Relaxed surfaces of Ru2O5 (C2/c)

Miller indices refer to the conventional cell with roughly a = 12.3 Å, b = 4.8 Å, c = 5.3 Å, beta = 101.9°. A slab's termination, or an adsorbate's site, needn't be the most stable one. Unless it was free, the lattice is the bulk crystal's, which may come from another functional.

A (100) slab with S added as an adsorbate (O40Ru16S, net moment 1.6 μB), relaxed in r2SCAN with the first 30 atoms held:
57
Lattice="4.7098 5.2599 0 -4.7098 5.2599 0 0 0 26.3684" pbc="T T F"
O -2.042 3.902 6.016
O 2.668 3.902 6.016
O -0.273 2.152 7.088
O -0.273 7.412 7.088
O 0.29 4.781 7.164
O 0.29 10.041 7.164
Ru -1.229 3.732 7.513
Ru -1.229 8.992 7.513
Ru -3.669 6.339 7.771
Ru 1.041 6.339 7.771
O -2.018 5.4 8.339
O 2.692 5.4 8.339
O 1.989 2.784 8.391
O 1.989 8.044 8.391
O 0.358 1.164 9.535
O -0.373 3.786 9.538
O 0.358 6.424 9.535
O -0.373 9.046 9.538
Ru 1.212 2.863 10.26
Ru -1.221 5.425 10.252
Ru 3.489 5.425 10.252
Ru 1.212 8.123 10.26
O -2.064 7.01 10.702
O 2.646 7.01 10.702
O -2.698 4.427 10.765
O 2.011 4.427 10.765
O 0.407 2.645 11.945
O -0.407 5.252 11.923
O 4.303 5.252 11.923
O 0.407 7.905 11.945
O 2.689 3.47 13.108
O -2.679 6.114 13.115
O -2.043 3.492 13.161
O 2.07 6.144 13.172
Ru 1.233 2.438 13.606
Ru 3.508 5.018 13.627
Ru -1.212 5.069 13.588
Ru 1.205 7.701 13.627
O -0.347 1.468 14.344
O -0.372 6.733 14.308
O 0.37 4.115 14.354
O 0.338 9.339 14.396
O 1.999 2.484 15.493
O -1.97 5.121 15.481
O 2.727 5.111 15.48
O 1.991 7.764 15.559
Ru -1.043 1.557 16.111
Ru 1.132 4.155 16.164
Ru -1.127 6.732 16.179
Ru -3.43 4.219 16.318
O 0.294 0.503 16.789
O -0.296 3.102 16.778
O 0.277 5.692 16.762
O -0.349 8.397 17.001
O -2.673 4.014 17.866
O 2.113 3.81 17.961
S -1.446 8.091 18.113
